Relaxed structures: P63/mmc AuSn(10-11) on R-3m KNdTe2(10-14)

3 cells of AuSn(10-11) on 2 of KNdTe2(10-14), with [01-1-1] along [1-210]; the film is strained by +4.2% and −2.2% in the plane and −1.1% along its normal. The learned potential PET-MAD placed the film on the substrate, for up to three pairs of terminations. DFT then relaxed up to 6 Å on each side of the interface, with the rest of the substrate held and the rest of the film rigid, and the same atoms of each slab alone.

The interface (24 Au, 14 K, 14 Nd, 24 Sn and 28 Te atoms), relaxed in r2SCAN+rVV10:
104
Lattice="9.1912 0 0 0 9.6962 0 0 0 48" pbc="T T F"
Te 2.303 8.787 7.361
Te 6.899 8.787 7.361
K 0.006 6.153 7.529
K 4.601 6.153 7.529
Te 2.299 3.461 7.687
Te 6.895 3.461 7.687
Nd 0.003 1.187 7.771
Nd 4.599 1.187 7.771
Te 4.595 1.319 10.902
Te 9.19 1.319 10.902
Nd 2.298 3.588 10.923
Nd 6.893 3.588 10.923
K 2.298 8.402 10.913
K 6.894 8.402 10.913
Te 4.591 5.808 11.055
Te 9.187 5.808 11.055
Te 2.298 3.623 14.179
Te 6.893 3.623 14.179
K 0 0.984 14.32
K 4.596 0.984 14.32
Nd 0 5.832 14.32
Nd 4.596 5.832 14.32
Te 2.298 8.041 14.46
Te 6.893 8.041 14.46
Te 0 5.801 17.51
Te 4.596 5.801 17.51
K 2.298 3.162 17.651
K 6.893 3.162 17.651
Nd 2.298 8.01 17.651
Nd 6.893 8.01 17.651
Te 0 0.523 17.791
Te 4.596 0.523 17.791
Te 2.298 7.979 20.841
Te 6.893 7.979 20.841
Nd 0 0.492 20.982
Nd 4.596 0.492 20.982
K 0 5.34 20.982
K 4.596 5.34 20.982
Te 2.298 2.701 21.122
Te 6.893 2.701 21.122
Te 0 0.505 24.148
Te 4.595 0.507 24.184
Nd 2.285 2.718 24.296
Nd 6.894 2.737 24.266
K 6.902 7.554 24.253
K 2.299 7.547 24.423
Te 4.591 4.915 24.523
Te 0.008 4.899 24.632
Te 6.921 2.618 27.403
Te 2.378 2.666 27.493
K 0.087 9.674 27.534
Te 6.955 7.032 27.619
Nd 4.602 4.933 27.747
K 4.66 9.694 27.808
Nd 0.045 4.802 27.974
Te 2.312 7.037 28.052
Au 1.38 1.869 29.964
Au 7.47 8.318 29.972
Sn 6.441 2.858 30.316
Au 4.806 4.839 30.771
Au 8.85 3.784 31.046
Au 2.756 6.738 31.133
Sn 2.958 9.694 31.099
Au 5.726 0.422 31.23
Sn 9.134 6.576 31.189
Sn 8.673 0.599 31.441
Sn 2.377 3.937 31.581
Sn 5.483 7.349 31.625
Au 4.104 2.034 32.839
Au 7.212 5.291 32.804
Au 1.22 8.46 32.891
Sn 5.811 0.222 34.115
Sn 8.87 3.435 34.064
Sn 2.838 6.585 34.12
Au 8.579 0.537 34.234
Au 2.483 3.717 34.365
Au 5.616 6.987 34.388
Sn 5.32 4.064 34.505
Sn 8.418 7.325 34.536
Sn 2.199 0.818 34.569
Au 7.046 2.224 35.875
Au 0.919 5.456 35.875
Au 3.982 8.688 35.875
Sn 8.633 0.287 37.26
Sn 2.505 3.519 37.26
Sn 5.569 6.752 37.26
Au 2.289 0.647 37.42
Au 5.353 3.879 37.42
Au 8.417 7.111 37.42
Sn 5.127 1.011 37.574
Sn 8.191 4.243 37.574
Sn 2.063 7.475 37.574
Au 0.572 2.287 38.981
Au 3.636 5.519 38.981
Au 6.699 8.751 38.981
Sn 2.076 0.244 40.299
Au 4.743 0.759 40.33
Sn 5.14 3.476 40.299
Au 7.807 3.991 40.33
Sn 8.203 6.708 40.299
Au 1.679 7.224 40.33
Sn 7.692 1.149 40.64
Sn 1.565 4.381 40.64
Sn 4.628 7.613 40.64

The strained slab of P63/mmc AuSn(10-11) alone (24 Au and 24 Sn atoms), relaxed in r2SCAN+rVV10:
48
Lattice="9.1912 0 0 0 9.6962 0 0 0 24" pbc="T T F"
Au 1.438 1.799 6.854
Au 4.502 5.031 6.855
Au 7.565 8.263 6.854
Sn 6.123 3.071 7.428
Sn 9.187 6.303 7.429
Sn 3.059 9.536 7.429
Au 5.71 0.34 7.874
Au 8.773 3.572 7.874
Au 2.646 6.804 7.875
Sn 8.497 0.763 8.106
Sn 2.369 3.995 8.106
Sn 5.433 7.227 8.106
Au 4.18 2.098 9.364
Au 7.244 5.33 9.364
Au 1.117 8.562 9.364
Sn 5.837 0.204 10.742
Sn 8.9 3.436 10.743
Sn 2.773 6.668 10.743
Au 8.653 0.533 10.903
Au 2.525 3.765 10.903
Au 5.589 6.997 10.903
Sn 2.285 0.844 11.056
Sn 5.349 4.076 11.055
Sn 8.413 7.308 11.056
Au 7.03 2.204 12.448
Au 0.902 5.437 12.448
Au 3.966 8.668 12.448
Sn 8.616 0.268 13.833
Sn 2.489 3.5 13.833
Sn 5.553 6.732 13.833
Au 2.273 0.627 13.993
Au 5.337 3.86 13.993
Au 8.401 7.092 13.993
Sn 5.111 0.991 14.147
Sn 8.174 4.223 14.147
Sn 2.047 7.455 14.147
Au 0.556 2.267 15.554
Au 3.619 5.499 15.554
Au 6.683 8.732 15.554
Sn 2.06 0.224 16.872
Au 4.727 0.74 16.903
Sn 5.123 3.456 16.872
Au 7.791 3.972 16.903
Sn 8.187 6.689 16.872
Au 1.663 7.204 16.903
Sn 7.676 1.129 17.213
Sn 1.548 4.361 17.213
Sn 4.612 7.593 17.213

The interface (24 Au, 14 K, 14 Nd, 24 Sn and 28 Te atoms), relaxed in r2SCAN+rVV10:
104
Lattice="9.1912 0 0 0 9.6962 0 0 0 48" pbc="T T F"
Te 2.303 8.787 7.228
Te 6.899 8.787 7.228
K 0.006 6.153 7.396
K 4.601 6.153 7.396
Nd 0.003 1.187 7.638
Nd 4.599 1.187 7.638
Te 2.299 3.461 7.554
Te 6.895 3.461 7.554
Te 4.595 1.319 10.769
Te 9.19 1.319 10.769
Nd 2.298 3.588 10.79
Nd 6.893 3.588 10.79
K 2.298 8.402 10.78
K 6.894 8.402 10.78
Te 4.591 5.808 10.922
Te 9.187 5.808 10.922
Te 2.298 3.623 14.046
Te 6.893 3.623 14.046
K 0 0.984 14.187
K 4.596 0.984 14.187
Nd 0 5.832 14.187
Nd 4.596 5.832 14.187
Te 2.298 8.041 14.327
Te 6.893 8.041 14.327
Te 0 5.801 17.377
Te 4.596 5.801 17.377
K 2.298 3.162 17.518
K 6.893 3.162 17.518
Nd 2.298 8.01 17.518
Nd 6.893 8.01 17.518
Te 0 0.523 17.658
Te 4.596 0.523 17.658
Te 2.298 7.979 20.708
Te 6.893 7.979 20.708
Nd 0 0.492 20.849
Nd 4.596 0.492 20.849
K 0 5.34 20.849
K 4.596 5.34 20.849
Te 2.298 2.701 20.989
Te 6.893 2.701 20.989
Te 4.599 0.513 24.029
Te 9.18 0.524 24.035
K 2.283 7.57 24.141
Nd 2.303 2.734 24.181
Nd 6.88 2.753 24.178
K 6.904 7.556 24.181
Te 0.002 4.925 24.369
Te 4.579 4.946 24.474
Te 6.872 2.724 27.349
K 4.633 0.037 27.427
Te 2.306 2.636 27.353
K 9.11 0.094 27.465
Nd 0.045 4.822 27.576
Te 2.212 7.133 27.576
Nd 4.519 4.912 27.741
Te 6.915 7.056 27.659
Sn 4.902 2.917 30.332
Au 1.767 6.401 30.284
Sn 2.074 9.622 30.331
Au 7.963 3.42 30.418
Sn 8.003 6.351 30.365
Sn 1.495 3.683 30.635
Au 4.86 0.109 30.682
Sn 4.448 7.101 30.723
Sn 7.507 0.703 30.761
Au 0.042 8.412 31.83
Au 6.018 5.072 31.876
Au 3.007 1.909 32.143
Sn 1.688 6.539 33.145
Sn 7.748 3.298 33.279
Sn 4.724 0.054 33.439
Au 1.357 3.668 33.542
Au 7.532 0.363 33.55
Au 4.488 6.839 33.561
Sn 1.131 0.634 33.735
Sn 7.3 7.167 33.681
Sn 4.21 3.95 33.757
Au 5.916 2.064 35.086
Au 8.98 5.296 35.086
Au 2.852 8.528 35.086
Sn 7.586 0.17 36.419
Sn 1.459 3.402 36.419
Sn 4.522 6.634 36.419
Au 1.221 0.498 36.638
Au 4.285 3.73 36.638
Au 7.348 6.962 36.638
Sn 4.015 0.855 36.79
Sn 7.079 4.087 36.79
Sn 0.952 7.319 36.79
Au 8.724 2.196 38.107
Au 2.597 5.428 38.107
Au 5.66 8.66 38.107
Sn 1.31 0.261 39.427
Sn 4.373 3.493 39.427
Sn 7.437 6.726 39.427
Au 4.107 0.663 39.696
Au 7.171 3.896 39.696
Au 1.043 7.128 39.696
Sn 6.794 1.143 39.979
Sn 0.667 4.375 39.979
Sn 3.731 7.607 39.979
Au 2.252 2.437 40.746
Au 5.316 5.669 40.746
Au 8.38 8.901 40.746

The strained slab of P63/mmc AuSn(10-11) alone (24 Au and 24 Sn atoms), relaxed in r2SCAN+rVV10:
48
Lattice="9.1912 0 0 0 9.6962 0 0 0 24" pbc="T T F"
Sn 5.163 3.121 6.718
Sn 8.227 6.353 6.719
Sn 2.099 9.585 6.719
Au 5.032 0.271 7.108
Sn 7.687 0.801 7.127
Au 8.096 3.503 7.108
Sn 1.56 4.034 7.127
Au 1.968 6.735 7.108
Sn 4.623 7.266 7.127
Au 3.066 2.018 8.36
Au 6.13 5.25 8.359
Au 0.002 8.482 8.36
Sn 4.699 0.167 9.842
Sn 7.762 3.399 9.842
Sn 1.635 6.631 9.842
Au 7.556 0.481 9.98
Au 1.429 3.712 9.98
Au 4.492 6.944 9.98
Sn 1.201 0.77 10.115
Sn 4.265 4.002 10.115
Sn 7.329 7.234 10.115
Au 5.897 2.114 11.546
Au 8.96 5.346 11.546
Au 2.833 8.579 11.546
Sn 7.567 0.22 12.878
Sn 1.439 3.452 12.878
Sn 4.503 6.684 12.878
Au 1.202 0.548 13.097
Au 4.265 3.78 13.097
Au 7.329 7.012 13.097
Sn 3.996 0.905 13.249
Sn 7.06 4.138 13.249
Sn 0.932 7.37 13.249
Au 8.705 2.246 14.566
Au 2.577 5.479 14.566
Au 5.641 8.711 14.566
Sn 1.29 0.311 15.886
Sn 4.354 3.544 15.886
Sn 7.418 6.776 15.886
Au 4.088 0.714 16.155
Au 7.151 3.946 16.155
Au 1.024 7.178 16.155
Sn 6.775 1.194 16.438
Sn 0.648 4.426 16.438
Sn 3.711 7.658 16.438
Au 2.233 2.487 17.205
Au 5.297 5.719 17.205
Au 8.361 8.951 17.205
